Relaxed structures from a DFT study of (benzene)(1,3-cyclohexadiene)ruthenium adsorbed on bare Cu2O(111)

They can include metastable forms and reference structures, such as a clean host or a free molecule. Learned potentials proposed many of the starting structures, and made any amorphous part.

A slab (C12Cu64H14O32Ru), relaxed in r2SCAN+rVV10 with the first 48 atoms held:
123
Lattice="11.9648 0 0 -5.9824 10.3618 0 0 0 30" pbc="T T F"
O 3.5 1.739 5
O 9.482 1.739 5
O 0.509 6.92 5
O 6.491 6.92 5
Cu -1.04 2.603 5.627
Cu 4.942 2.603 5.627
Cu -4.031 7.784 5.627
Cu 1.951 7.784 5.627
Cu 3.378 0.077 5.687
Cu 9.361 0.077 5.687
Cu 2.124 2.662 5.716
Cu 8.107 2.662 5.716
Cu 0.387 5.258 5.687
Cu 6.369 5.258 5.687
Cu -0.867 7.843 5.716
Cu 5.116 7.843 5.716
O 0.505 3.472 6.111
O 6.487 3.472 6.111
O -2.486 8.653 6.111
O 3.496 8.653 6.111
Cu -2.011 4.684 6.224
Cu 3.971 4.684 6.224
Cu -5.002 9.865 6.224
Cu 0.98 9.865 6.224
O -0.15 0.395 7.472
O 5.833 0.395 7.472
O -3.141 5.576 7.472
O 2.841 5.576 7.472
Cu 0.05 3.676 7.914
Cu 6.032 3.676 7.914
Cu -2.941 8.857 7.914
Cu 3.041 8.857 7.914
Cu 1.334 1.229 8.211
Cu 4.325 1.218 8.158
Cu 7.316 1.229 8.211
Cu 10.307 1.218 8.158
Cu -1.658 6.41 8.211
Cu 1.334 6.399 8.158
Cu 4.325 6.41 8.211
Cu 7.316 6.399 8.158
Cu 2.772 3.872 8.253
Cu 8.754 3.872 8.253
Cu -0.219 9.053 8.253
Cu 5.763 9.053 8.253
O 2.842 2.11 8.836
O 8.824 2.11 8.836
O -0.149 7.291 8.836
O 5.833 7.291 8.836
O -0.348 3.688 9.732
O 5.789 3.953 9.741
O -3.2 9.034 9.746
O 2.824 8.997 9.764
Cu 4.2 4.697 10.338
Cu 1.307 9.93 10.289
Cu 5.808 2.232 10.425
Cu 1.145 4.547 10.432
Cu -1.757 4.66 10.449
Cu 2.731 7.245 10.368
Cu -1.705 9.958 10.355
Cu -0.269 1.999 10.492
Cu 7.294 4.77 10.455
Cu -3.15 7.319 10.476
Cu 4.317 9.821 10.509
Cu -4.665 9.893 10.519
Cu 8.621 1.925 10.632
Cu 2.896 2.177 10.666
Cu -0.089 7.11 10.661
Cu 5.952 7.402 10.662
O 5.795 0.473 10.97
O 2.635 5.494 10.972
O -3.18 5.599 11.179
O 11.765 0.318 11.276
O 8.453 1.752 12.451
O 2.985 2.274 12.501
O 0.008 6.913 12.499
O 6.094 7.536 12.499
Cu 0.212 9.846 12.535
Cu 3.593 5.828 12.561
Cu 3.181 0.44 12.727
Cu 10.053 2.641 12.654
Cu -4.238 8.348 12.742
Cu 1.256 2.868 12.779
Cu -0.222 5.107 12.766
Cu -1.393 8.062 12.846
Cu 7.213 3.046 12.87
Cu 4.449 3.341 12.857
Cu 2.644 10.346 12.937
Cu -2.828 5.093 12.976
Cu 5.975 5.761 12.95
Cu 1.515 7.838 13.021
Cu 4.413 8.119 12.963
Cu -0.327 0.623 13.132
O -0.4 3.397 13.387
O -2.736 9.118 13.392
O 5.923 4.091 13.591
O 2.906 8.74 13.727
H -3.179 6.522 14.397
H -4.962 9.911 14.754
C 0.565 0.513 14.982
Ru -1.89 3.775 15
C -2.797 5.726 15.063
H -0.71 6.306 15.11
C 11.154 0.614 15.222
H 2.491 1.512 15.171
H 4.543 10.091 15.156
H 7.345 4.491 15.263
C 1.426 1.6 15.357
C 8.313 4.742 15.685
C -1.469 5.744 15.658
C 10.613 1.756 15.921
C 0.932 2.658 16.064
H 9.674 1.577 16.429
C -0.451 2.751 16.412
H 1.612 3.42 16.428
C 8.883 4.082 16.795
H 8.329 3.227 17.178
C -1.334 5.834 17.16
H -0.684 3.297 17.313
H -0.311 5.565 17.435
H -1.467 6.875 17.479
C -2.351 4.908 17.839
H -3.094 5.488 18.398
H -1.87 4.262 18.578

A slab (C12Cu64H14O32Ru), relaxed in r2SCAN+rVV10 with the first 48 atoms held:
123
Lattice="11.9648 0 0 -5.9824 10.3618 0 0 0 30" pbc="T T F"
O 3.5 1.739 5
O 9.482 1.739 5
O 0.509 6.92 5
O 6.491 6.92 5
Cu -1.04 2.603 5.627
Cu 4.942 2.603 5.627
Cu -4.031 7.784 5.627
Cu 1.951 7.784 5.627
Cu 3.378 0.077 5.687
Cu 9.361 0.077 5.687
Cu 2.124 2.662 5.716
Cu 8.107 2.662 5.716
Cu 0.387 5.258 5.687
Cu 6.369 5.258 5.687
Cu -0.867 7.843 5.716
Cu 5.116 7.843 5.716
O 0.505 3.472 6.111
O 6.487 3.472 6.111
O -2.486 8.653 6.111
O 3.496 8.653 6.111
Cu -2.011 4.684 6.224
Cu 3.971 4.684 6.224
Cu -5.002 9.865 6.224
Cu 0.98 9.865 6.224
O -0.15 0.395 7.472
O 5.833 0.395 7.472
O -3.141 5.576 7.472
O 2.841 5.576 7.472
Cu 0.05 3.676 7.914
Cu 6.032 3.676 7.914
Cu -2.941 8.857 7.914
Cu 3.041 8.857 7.914
Cu 1.334 1.229 8.211
Cu 4.325 1.218 8.158
Cu 7.316 1.229 8.211
Cu 10.307 1.218 8.158
Cu -1.658 6.41 8.211
Cu 1.334 6.399 8.158
Cu 4.325 6.41 8.211
Cu 7.316 6.399 8.158
Cu 2.772 3.872 8.253
Cu 8.754 3.872 8.253
Cu -0.219 9.053 8.253
Cu 5.763 9.053 8.253
O 2.842 2.11 8.836
O 8.824 2.11 8.836
O -0.149 7.291 8.836
O 5.833 7.291 8.836
O 5.742 3.95 9.731
O 2.678 8.788 9.738
O -3.205 9.094 9.745
O -0.162 3.753 9.76
Cu -1.659 4.729 10.268
Cu 7.266 4.817 10.347
Cu -4.798 9.856 10.316
Cu 1.276 9.867 10.299
Cu -0.27 2.006 10.383
Cu 5.8 2.224 10.407
Cu -3.158 7.375 10.43
Cu 4.16 9.664 10.427
Cu -1.695 9.981 10.357
Cu 4.244 4.709 10.541
Cu 2.722 7.098 10.529
Cu 8.772 1.816 10.65
Cu 1.314 4.553 10.571
Cu 2.953 2.119 10.667
Cu -0.249 7.021 10.655
Cu 5.884 7.331 10.667
O 11.592 0.268 11.028
O 5.811 0.475 10.986
O -3.151 5.621 10.982
O 2.742 5.434 11.378
Cu 9.076 4.389 12.395
O 8.706 1.458 12.471
O 3.102 2.119 12.51
O -0.416 6.668 12.476
O 5.975 7.4 12.508
Cu -0.034 9.66 12.457
Cu 0.683 0.329 12.602
Cu 6.058 5.561 12.735
Cu 7.415 2.71 12.827
Cu 4.666 3.078 12.754
Cu -0.426 4.851 12.823
Cu 4.228 7.92 12.79
Cu 10.255 2.353 12.916
Cu 1.373 2.666 12.867
Cu 1.117 7.596 12.902
Cu -1.691 7.928 12.898
Cu -4.452 8.344 12.895
Cu 2.521 10.037 12.86
Cu 3.079 0.332 12.962
Cu 3.317 5.315 13.19
O 6.178 3.874 13.377
O -0.235 3.184 13.507
O 2.624 8.364 13.515
O -2.933 9.018 13.611
H 2.543 6.837 15.118
C 3.907 5.121 15.192
H 4.811 5.719 15.166
C 2.611 5.759 15.212
H 4.973 3.271 15.639
C 3.995 3.728 15.58
C 1.45 4.994 15.557
H 0.486 5.486 15.607
C 2.827 2.973 15.823
C 1.561 3.612 15.848
H 2.909 1.922 16.074
H 0.671 3.046 16.088
Ru 2.922 4.761 17.177
H 1.539 6.955 18.302
H 3.815 7.912 18.251
H 5.64 6.517 18.394
H 5.293 4.076 18.582
C 2.4 6.342 18.557
C 4.46 4.763 18.712
C 3.633 7.115 18.977
C 2.117 5.06 19.124
C 4.849 6.183 19.07
C 3.247 4.196 19.205
H 1.118 4.714 19.365
H 3.146 3.159 19.507
H 3.446 7.614 19.937
H 5.281 6.202 20.078

A slab (C12Cu64H14O32Ru), relaxed in r2SCAN+rVV10 with the first 48 atoms held:
123
Lattice="11.9648 0 0 -5.9824 10.3618 0 0 0 30" pbc="T T F"
O 3.5 1.739 5
O 9.482 1.739 5
O 0.509 6.92 5
O 6.491 6.92 5
Cu -1.04 2.603 5.627
Cu 4.942 2.603 5.627
Cu -4.031 7.784 5.627
Cu 1.951 7.784 5.627
Cu 3.378 0.077 5.687
Cu 9.361 0.077 5.687
Cu 2.124 2.662 5.716
Cu 8.107 2.662 5.716
Cu 0.387 5.258 5.687
Cu 6.369 5.258 5.687
Cu -0.867 7.843 5.716
Cu 5.116 7.843 5.716
O 0.505 3.472 6.111
O 6.487 3.472 6.111
O -2.486 8.653 6.111
O 3.496 8.653 6.111
Cu -2.011 4.684 6.224
Cu 3.971 4.684 6.224
Cu -5.002 9.865 6.224
Cu 0.98 9.865 6.224
O -0.15 0.395 7.472
O 5.833 0.395 7.472
O -3.141 5.576 7.472
O 2.841 5.576 7.472
Cu 0.05 3.676 7.914
Cu 6.032 3.676 7.914
Cu -2.941 8.857 7.914
Cu 3.041 8.857 7.914
Cu 1.334 1.229 8.211
Cu 4.325 1.218 8.158
Cu 7.316 1.229 8.211
Cu 10.307 1.218 8.158
Cu -1.658 6.41 8.211
Cu 1.334 6.399 8.158
Cu 4.325 6.41 8.211
Cu 7.316 6.399 8.158
Cu 2.772 3.872 8.253
Cu 8.754 3.872 8.253
Cu -0.219 9.053 8.253
Cu 5.763 9.053 8.253
O 2.842 2.11 8.836
O 8.824 2.11 8.836
O -0.149 7.291 8.836
O 5.833 7.291 8.836
O 5.631 3.683 9.732
O -0.196 3.952 9.741
O 2.782 9.026 9.747
O -3.159 8.992 9.764
Cu -1.785 4.694 10.338
Cu -4.675 9.928 10.287
Cu -0.179 2.23 10.424
Cu 7.125 4.539 10.432
Cu -3.253 7.24 10.368
Cu 4.275 9.955 10.352
Cu 5.715 1.994 10.492
Cu 4.222 4.653 10.451
Cu 1.309 4.767 10.458
Cu 2.833 7.311 10.477
Cu -1.665 9.817 10.507
Cu 1.319 9.886 10.522
Cu 2.625 1.925 10.629
Cu 8.876 2.167 10.668
Cu 5.889 7.096 10.66
Cu -0.03 7.398 10.662
O -0.189 0.47 10.965
O 8.614 5.489 10.971
O 2.8 5.592 11.184
O 5.784 0.312 11.274
O 2.449 1.748 12.447
O 8.964 2.255 12.503
O 5.985 6.884 12.497
O 0.109 7.531 12.5
Cu 6.178 9.825 12.523
Cu 4.056 2.627 12.649
Cu -2.394 5.818 12.562
Cu 9.17 0.421 12.727
Cu 1.749 8.332 12.741
Cu 7.233 2.842 12.78
Cu 5.755 5.077 12.767
Cu 4.588 8.037 12.848
Cu 1.216 3.045 12.874
Cu -1.543 3.331 12.861
Cu -3.349 10.34 12.922
Cu 3.15 5.076 12.979
Cu -0.015 5.759 12.954
Cu -4.478 7.82 13.011
Cu -1.576 8.115 12.952
Cu 5.563 0.581 13.13
O 5.576 3.365 13.387
O 3.25 9.1 13.394
O -0.074 4.09 13.598
O -3.089 8.731 13.711
H 2.82 6.508 14.408
H 0.923 9.82 14.734
C 6.476 0.432 14.967
Ru 4.085 3.749 14.999
H 8.426 1.382 15.145
C 3.195 5.707 15.071
H 5.289 6.266 15.114
C 5.104 0.567 15.217
H -1.527 10.057 15.161
C 7.365 1.498 15.335
H 1.361 4.491 15.273
C 2.333 4.731 15.693
C 4.525 5.711 15.662
C 4.597 1.721 15.923
C 6.901 2.569 16.043
H 3.66 1.562 16.441
C 5.524 2.696 16.401
H 7.603 3.316 16.399
C 2.9 4.06 16.799
H 2.338 3.21 17.18
C 4.666 5.794 17.164
H 5.31 3.256 17.298
H 5.689 5.517 17.435
H 4.541 6.835 17.488
C 3.645 4.872 17.843
H 2.912 5.454 18.413
H 4.125 4.215 18.574

A slab (C12Cu64H14O32Ru), relaxed in r2SCAN+rVV10 with the first 48 atoms held:
123
Lattice="11.9648 0 0 -5.9824 10.3618 0 0 0 30" pbc="T T F"
O 3.5 1.739 5
O 9.482 1.739 5
O 0.509 6.92 5
O 6.491 6.92 5
Cu -1.04 2.603 5.627
Cu 4.942 2.603 5.627
Cu -4.031 7.784 5.627
Cu 1.951 7.784 5.627
Cu 3.378 0.077 5.687
Cu 9.361 0.077 5.687
Cu 2.124 2.662 5.716
Cu 8.107 2.662 5.716
Cu 0.387 5.258 5.687
Cu 6.369 5.258 5.687
Cu -0.867 7.843 5.716
Cu 5.116 7.843 5.716
O 0.505 3.472 6.111
O 6.487 3.472 6.111
O -2.486 8.653 6.111
O 3.496 8.653 6.111
Cu -2.011 4.684 6.224
Cu 3.971 4.684 6.224
Cu -5.002 9.865 6.224
Cu 0.98 9.865 6.224
O -0.15 0.395 7.472
O 5.833 0.395 7.472
O -3.141 5.576 7.472
O 2.841 5.576 7.472
Cu 0.05 3.676 7.914
Cu 6.032 3.676 7.914
Cu -2.941 8.857 7.914
Cu 3.041 8.857 7.914
Cu 1.334 1.229 8.211
Cu 4.325 1.218 8.158
Cu 7.316 1.229 8.211
Cu 10.307 1.218 8.158
Cu -1.658 6.41 8.211
Cu 1.334 6.399 8.158
Cu 4.325 6.41 8.211
Cu 7.316 6.399 8.158
Cu 2.772 3.872 8.253
Cu 8.754 3.872 8.253
Cu -0.219 9.053 8.253
Cu 5.763 9.053 8.253
O 2.842 2.11 8.836
O 8.824 2.11 8.836
O -0.149 7.291 8.836
O 5.833 7.291 8.836
O -0.315 3.603 9.737
O 5.766 3.911 9.745
O -3.234 9.127 9.73
O 2.83 8.933 9.76
Cu -1.718 4.681 10.297
Cu 4.174 4.674 10.316
Cu 1.333 9.91 10.264
Cu -1.71 9.996 10.343
Cu 5.814 2.191 10.431
Cu 1.167 4.479 10.425
Cu 7.276 4.798 10.357
Cu 2.721 7.184 10.381
Cu -3.175 7.4 10.406
Cu -0.271 1.914 10.53
Cu -4.73 9.888 10.54
Cu -0.204 6.986 10.649
Cu 4.307 9.731 10.573
Cu 8.72 1.84 10.655
Cu 2.89 2.15 10.668
Cu 5.943 7.301 10.668
O 5.82 0.437 10.98
O 2.616 5.447 11.026
O -3.164 5.651 10.987
O 11.716 0.25 11.38
Cu 0.093 9.548 12.378
O 8.546 1.482 12.474
O 2.979 2.216 12.509
Cu 8.938 4.469 12.454
O -0.274 6.611 12.468
O 6.089 7.302 12.511
Cu 3.668 5.505 12.602
Cu 3.062 0.377 12.73
Cu 1.23 2.727 12.8
Cu -1.561 7.87 12.814
Cu -4.309 8.254 12.755
Cu 2.551 10.024 12.808
Cu 10.081 2.404 12.906
Cu 7.274 2.745 12.895
Cu 4.516 3.161 12.896
Cu -0.477 4.832 12.868
Cu 1.271 7.514 12.91
Cu 4.355 7.843 12.86
Cu 6.064 5.515 12.961
Cu 0.349 0.134 13.189
O -2.787 9.048 13.358
O -0.375 3.16 13.529
O 2.742 8.357 13.494
O 6.035 3.838 13.609
H -0.565 1.557 15.098
C 11.566 0.489 15.184
H 1.791 0.664 15.201
C -5.031 10.34 15.211
C 4.495 9.969 15.504
H 3.485 10.358 15.524
C -4.814 8.966 15.606
H -3.797 8.609 15.692
C 6.058 8.097 15.816
C 4.732 8.599 15.774
H 3.894 7.948 15.983
H 6.237 7.059 16.069
Ru 5.917 9.879 17.163
H 10.061 1.347 18.294
H 0.104 2.782 18.293
H 2.186 1.811 18.418
C 11.033 0.933 18.554
H -3.597 9.714 18.589
C -4.561 10.201 18.717
C 0.098 1.95 19.001
C 1.487 1.306 19.089
C 5.047 9.975 19.1
C 6.338 9.376 19.189
H 4.146 9.415 19.324
H 6.463 8.339 19.477
H -0.199 2.374 19.969
H 1.905 1.411 20.098

A slab (C12Cu64H14O32Ru), relaxed in r2SCAN+rVV10 with the first 48 atoms held:
123
Lattice="11.9648 0 0 -5.9824 10.3618 0 0 0 30" pbc="T T F"
O 3.5 1.739 5
O 9.482 1.739 5
O 0.509 6.92 5
O 6.491 6.92 5
Cu -1.04 2.603 5.627
Cu 4.942 2.603 5.627
Cu -4.031 7.784 5.627
Cu 1.951 7.784 5.627
Cu 3.378 0.077 5.687
Cu 9.361 0.077 5.687
Cu 2.124 2.662 5.716
Cu 8.107 2.662 5.716
Cu 0.387 5.258 5.687
Cu 6.369 5.258 5.687
Cu -0.867 7.843 5.716
Cu 5.116 7.843 5.716
O 0.505 3.472 6.111
O 6.487 3.472 6.111
O -2.486 8.653 6.111
O 3.496 8.653 6.111
Cu -2.011 4.684 6.224
Cu 3.971 4.684 6.224
Cu -5.002 9.865 6.224
Cu 0.98 9.865 6.224
O -0.15 0.395 7.472
O 5.833 0.395 7.472
O -3.141 5.576 7.472
O 2.841 5.576 7.472
Cu 0.05 3.676 7.914
Cu 6.032 3.676 7.914
Cu -2.941 8.857 7.914
Cu 3.041 8.857 7.914
Cu 1.334 1.229 8.211
Cu 4.325 1.218 8.158
Cu 7.316 1.229 8.211
Cu 10.307 1.218 8.158
Cu -1.658 6.41 8.211
Cu 1.334 6.399 8.158
Cu 4.325 6.41 8.211
Cu 7.316 6.399 8.158
Cu 2.772 3.872 8.253
Cu 8.754 3.872 8.253
Cu -0.219 9.053 8.253
Cu 5.763 9.053 8.253
O 2.842 2.11 8.836
O 8.824 2.11 8.836
O -0.149 7.291 8.836
O 5.833 7.291 8.836
O -0.334 3.781 9.729
O 5.905 4.028 9.739
O 2.7 8.964 9.744
O -3.117 8.991 9.762
Cu 4.28 4.723 10.303
Cu -4.696 9.823 10.272
Cu 1.257 9.987 10.31
Cu -0.316 2.034 10.353
Cu 5.896 2.312 10.437
Cu 1.189 4.609 10.396
Cu 2.694 7.22 10.37
Cu 4.215 9.79 10.419
Cu -1.659 9.974 10.372
Cu -1.736 4.707 10.535
Cu 7.398 4.833 10.52
Cu -3.066 7.32 10.588
Cu 8.77 1.985 10.663
Cu 3.05 2.246 10.656
Cu -0.144 7.128 10.665
Cu 5.98 7.457 10.662
O 11.722 0.292 10.983
O 5.779 0.57 11.021
O 2.707 5.472 10.99
O -3.114 5.638 11.381
Cu 0.943 0.672 12.408
O 8.74 1.849 12.504
O 3.312 2.458 12.481
Cu 3.782 5.919 12.478
O -0.09 6.966 12.508
O 6.172 7.761 12.487
Cu 0.245 9.953 12.58
Cu 10.375 2.69 12.731
Cu -0.125 5.133 12.748
Cu 1.578 2.945 12.82
Cu 7.429 3.114 12.792
Cu -4.219 8.672 12.824
Cu 8.685 0.046 12.89
Cu 3.301 0.667 12.916
Cu 4.749 3.531 12.871
Cu 6.146 5.97 12.913
Cu -1.427 8.192 12.868
Cu 4.44 8.229 12.903
Cu 1.442 7.885 12.963
Cu -2.736 5.194 13.198
O -0.057 3.419 13.354
O 6.249 4.283 13.525
O -2.676 9.334 13.503
O 2.873 8.758 13.612
H 7.586 5.092 15.1
H 9.645 3.644 15.21
C -2.217 4.723 15.245
C 8.563 5.556 15.187
C -3.283 6.939 15.544
H -0.065 4.651 15.622
C -0.934 5.291 15.581
H -4.165 7.568 15.559
C -0.847 6.68 15.815
C -2.003 7.504 15.787
H -1.921 8.557 16.019
H 0.108 7.117 16.083
Ru -2.365 5.812 17.176
H 9.066 3.187 18.115
C 9.379 4.138 18.54
H 7.292 4.908 18.578
C 8.344 5.103 18.753
H -0.624 3.453 19.036
C -3.144 6.407 19.063
C -1.714 6.51 19.094
H -3.815 7.255 19.148
H -1.308 7.519 19.128
C -1.41 4.059 19.492
H 0.156 5.566 19.508
C -0.888 5.465 19.815
H -1.711 3.534 20.408
H -0.91 5.656 20.895
